Relaxed structures from a DFT study of interstitial F in amorphous In-Ga-Zn oxide (In:Ga:Zn = 5:1:6)

They can include metastable forms and reference structures, such as a clean host or a free molecule. Learned potentials proposed many of the starting structures, and made any amorphous part.

A periodic cell (FGa6In30O90Zn36, charge -1), relaxed in r2SCAN:
163
Lattice="12.7285 0 0 0 12.7285 0 0 0 12.7285" pbc="T T T"
O 8.149 2.941 0.044
O 7.34 12.575 0.033
O 5.214 7.133 0.233
In 4.823 5.001 0.324
O 0.086 5.387 0.348
Ga 12.435 7.224 0.276
O 11.72 2.315 0.428
Zn 11.276 4.242 0.426
O 8.318 5.861 0.393
In 7.003 10.44 0.462
Zn 3.963 1.232 0.97
Zn 9.174 7.433 1.037
O 2.744 5.576 1.131
O 3.326 9.011 1.123
O 12.073 10.045 1.144
O 2.091 1.135 1.324
O 9.006 10.47 1.341
O 9.723 0.821 1.541
In 10.753 11.674 1.487
Zn 1.282 12.012 1.45
O 5.745 1.403 1.766
In 8.24 4.284 1.816
Zn 5.127 8.373 1.772
O 0.494 7.665 1.908
In 7.715 0.67 2.086
O 10.29 4 2.077
O 6.028 4.561 2.072
O 12.374 0.13 2.315
In 1.017 5.547 2.347
O 6.202 9.86 2.251
Zn 1.836 8.993 2.368
In 11.272 2.062 2.536
O 9.992 7.961 2.7
Zn 11.799 8.888 2.812
O 0.298 3.386 2.933
O 1.517 10.844 2.99
O 7.846 2.616 3.106
Zn 8.911 9.649 3.077
In 1.832 2.009 3.264
O 5.143 7.164 3.305
In 5.673 2.785 3.408
Ga 6.276 5.772 3.492
O 8.108 5.758 3.485
O 3.589 3.012 3.611
O 12.091 6.101 3.706
O 10.63 10.922 3.663
O 7.805 12.144 3.664
O 4.518 12.034 3.891
Zn 12.724 11.873 4.035
In 10.053 6.306 4.13
O 2.423 8.483 4.223
In 6.301 10.755 4.213
O 1.849 5.654 4.252
O 10.484 1.427 4.436
In 3.032 10.732 4.423
Zn 9.181 2.922 4.511
Zn 9.512 12.463 4.472
O 1.491 0.464 4.602
Ga 4.09 7.804 4.668
O 12.4 8.956 4.727
O 8.028 9.506 4.747
O 5.505 4.65 4.787
Zn 0.762 7.332 4.838
In 12.606 4.421 4.905
O 5.947 1.691 5.145
O 10.533 4.343 5.135
In 3.256 4.466 5.129
O 4.776 9.461 5.053
Zn 4.737 0.29 5.537
O 1.414 3.113 5.523
In 10.692 9.908 5.61
O 10.039 7.678 5.828
O 4.034 6.586 6.039
O 12.284 11.561 5.961
O 8.231 3.437 6.123
Ga 1.585 1.38 6.197
Zn 8.147 8.274 6.208
O 5.984 11.577 6.285
O 9.592 11.716 6.333
O 0.197 6.008 6.444
Ga 6.969 2.212 6.536
O 2.786 11.027 6.495
O 3.366 1.104 6.82
In 5.776 5.256 6.771
Zn 9.992 3.692 6.941
O 7.397 6.638 7.039
In 0.85 10.31 6.97
Zn 4.733 10.258 6.983
In 11.177 0.296 7.176
O 3.204 4.338 7.256
In 11.442 7.164 7.364
In 7.741 11.535 7.429
Zn 3.067 7.586 7.452
O 7.628 0.883 7.629
O 0.421 1.109 7.574
O 5.85 3.269 7.567
O 11.442 9.322 7.6
Zn 1.402 5.081 7.653
O 1.36 8.499 7.661
O 7.758 9.461 7.741
Zn 4.008 2.613 7.827
O 10.365 2.08 7.958
O 10.295 5.361 7.975
O 4.558 8.669 8.008
Zn 3.187 12.325 8.172
Zn 6.231 7.721 8.305
Zn 8.393 5.691 8.466
O 5.567 5.841 8.758
F 1.472 11.292 8.835
O 0.406 3.921 8.878
O 2.197 6.451 8.887
O 10.937 11.886 8.937
O 4.638 11.336 9.008
In 8.614 1.821 9.192
Ga 11.155 10.107 9.271
O 8.131 3.873 9.359
In 0.909 2.023 9.465
In 3.752 5.258 9.475
O 11.915 6.956 9.513
Zn 6.153 3.609 9.643
In 11.499 4.85 9.622
O 2.637 0.829 9.665
O 4.186 3.242 9.669
Zn 7.931 9.555 9.714
In 1.187 8.162 9.78
O 7.659 11.539 9.83
Zn 4.664 9.479 9.87
O 6.382 8.462 10.107
O 9.788 9.302 10.223
O 6.666 1.613 10.325
O 8.602 6.498 10.266
O 12.637 9.799 10.321
In 5.736 12.287 10.503
Zn 10.269 7.42 10.567
Zn 1.716 12.155 10.703
Zn 11.24 12.681 10.665
O 9.661 1.151 10.839
O 3.083 8.907 10.81
O 0.207 0.689 10.964
Zn 3.504 2.115 11.083
O 10.549 4.335 11.331
O 1.681 2.945 11.441
In 8.456 4.594 11.367
O 6.304 4.933 11.395
O 3.328 5.628 11.426
Zn 8.696 12.225 11.37
In 6.879 7.089 11.603
O 5.368 10.56 11.819
O 4.496 0.571 11.885
O 0.998 7.897 11.921
O 10.43 11.501 12.017
Zn 0.276 9.913 12.205
Zn 1.874 4.616 12.306
Zn 9.876 9.613 12.313
In 6.294 1.924 12.376
In 3.065 7.453 12.426
Zn 3.538 10.346 12.354
O 1.796 11.246 12.401
O 10.759 7.711 12.475
O 8.011 8.639 12.534
Zn 0.716 1.739 12.627
Zn 9.87 1.903 12.589
O 4.457 3.005 12.72

A periodic cell (FGa6In30O90Zn36, charge -1), relaxed in HSE06:
163
Lattice="12.7285 0 0 0 12.7285 0 0 0 12.7285" pbc="T T T"
O 8.135 2.946 0.036
O 7.338 12.571 0.056
O 5.216 7.124 0.227
In 4.837 5.004 0.315
Ga 12.44 7.218 0.273
O 11.71 2.306 0.423
Zn 11.274 4.234 0.421
O 0.082 5.385 0.361
O 8.322 5.847 0.397
In 7.004 10.441 0.471
Zn 3.966 1.243 0.956
Zn 9.171 7.427 1.031
O 2.744 5.572 1.13
O 3.319 8.988 1.118
O 12.065 10.038 1.134
O 2.093 1.141 1.332
O 9.006 10.456 1.348
O 9.712 0.803 1.534
In 10.743 11.66 1.485
Zn 1.289 12.012 1.463
O 5.745 1.412 1.771
In 8.236 4.277 1.811
Zn 5.127 8.363 1.772
O 0.497 7.661 1.901
In 7.711 0.677 2.098
O 10.272 3.96 2.062
O 6.023 4.565 2.076
O 6.168 9.88 2.234
O 12.359 0.108 2.298
In 1.019 5.554 2.341
Zn 1.839 8.991 2.376
In 11.27 2.044 2.517
O 9.98 7.944 2.705
Zn 11.784 8.869 2.796
O 0.296 3.38 2.931
O 1.537 10.848 3.007
O 7.829 2.621 3.096
Zn 8.922 9.642 3.096
In 1.832 2.026 3.252
O 5.173 7.172 3.318
In 5.668 2.791 3.407
O 8.117 5.739 3.488
Ga 6.286 5.766 3.496
O 3.584 3.01 3.627
O 12.082 6.092 3.69
O 10.624 10.909 3.681
O 7.795 12.152 3.666
O 4.511 12.018 3.901
Zn 0.008 11.88 4.036
In 10.052 6.31 4.138
O 1.845 5.651 4.237
O 2.441 8.482 4.22
In 6.296 10.754 4.201
O 10.474 1.429 4.393
In 3.049 10.706 4.429
Zn 9.188 2.931 4.486
Zn 9.514 12.454 4.472
O 1.446 0.519 4.598
Ga 4.106 7.806 4.666
O 12.396 8.942 4.7
O 7.976 9.489 4.727
O 5.494 4.665 4.791
Zn 0.759 7.327 4.831
In 12.601 4.43 4.886
O 5.931 1.715 5.15
O 10.544 4.352 5.136
In 3.245 4.473 5.118
O 4.776 9.464 5.056
Zn 4.743 0.293 5.53
O 1.394 3.152 5.549
In 10.746 9.911 5.621
O 10.035 7.679 5.828
O 4.034 6.601 6.037
O 12.311 11.542 5.983
O 8.253 3.407 6.112
Ga 1.572 1.413 6.196
Zn 8.145 8.29 6.213
O 5.992 11.582 6.28
O 9.615 11.712 6.338
O 0.189 6.019 6.441
Ga 6.972 2.219 6.532
O 2.791 11.038 6.486
O 3.352 1.12 6.816
In 5.749 5.275 6.771
Zn 10.001 3.668 6.934
In 0.885 10.327 7.006
Zn 4.739 10.269 6.983
O 7.38 6.639 7.052
In 11.191 0.272 7.206
O 3.209 4.354 7.229
In 11.421 7.142 7.359
In 7.749 11.548 7.403
Zn 3.085 7.592 7.47
O 7.617 0.885 7.633
O 0.416 1.123 7.575
O 5.865 3.293 7.556
Zn 1.391 5.068 7.648
O 11.451 9.293 7.6
O 1.393 8.529 7.694
O 7.778 9.495 7.734
Zn 4.021 2.641 7.799
O 10.352 2.044 7.953
O 10.292 5.341 7.976
O 4.571 8.685 8.014
Zn 3.199 12.358 8.181
Zn 6.224 7.712 8.323
Zn 8.39 5.677 8.468
O 5.535 5.845 8.75
F 1.482 11.314 8.846
O 0.394 3.915 8.895
O 2.194 6.441 8.884
O 10.971 11.857 8.945
O 4.632 11.355 9.022
In 8.606 1.814 9.193
Ga 11.165 10.078 9.271
O 8.132 3.86 9.372
In 0.904 2.024 9.469
In 3.744 5.262 9.485
O 11.9 6.941 9.501
O 4.186 3.258 9.65
Zn 6.153 3.607 9.641
In 11.49 4.85 9.62
O 2.628 0.851 9.67
Zn 7.934 9.574 9.701
In 1.19 8.146 9.784
O 7.652 11.55 9.841
Zn 4.668 9.485 9.874
O 6.394 8.464 10.112
O 9.791 9.295 10.222
O 6.666 1.608 10.337
O 8.597 6.489 10.269
O 12.644 9.77 10.32
In 5.739 12.285 10.51
Zn 10.262 7.416 10.574
Zn 1.717 12.177 10.716
Zn 11.23 12.673 10.67
O 9.654 1.15 10.833
O 3.092 8.888 10.819
O 0.198 0.698 10.954
Zn 3.517 2.133 11.071
O 10.542 4.351 11.323
O 1.687 2.946 11.445
In 8.45 4.597 11.369
O 6.309 4.957 11.391
O 3.331 5.628 11.429
Zn 8.685 12.235 11.38
In 6.883 7.095 11.602
O 5.376 10.573 11.826
O 4.507 0.584 11.879
O 1.005 7.874 11.915
O 10.418 11.5 12.023
Zn 0.298 9.907 12.204
Zn 1.875 4.619 12.308
Zn 9.878 9.609 12.315
In 6.299 1.911 12.381
In 3.07 7.441 12.427
Zn 3.545 10.323 12.36
O 1.805 11.249 12.404
O 10.765 7.704 12.479
O 8.003 8.638 12.542
Zn 0.71 1.748 12.62
Zn 9.852 1.896 12.593
O 4.483 3.014 12.709
